Relaxed crystal structures

ScMn2Pt9 (P4/mmm), relaxed in r2SCAN:
{"group": "P4/mmm", "cell": {"a": 3.934, "c": 11.802}, "sites": [["Sc", "1a", 0, 0, 0], ["Mn", "2g", 0, 0, 0.3365], ["Pt", "1c", 0.5, 0.5, 0], ["Pt", "2e", 0, 0.5, 0.5], ["Pt", "2h", 0.5, 0.5, 0.3349], ["Pt", "4i", 0, 0.5, 0.1704]]}
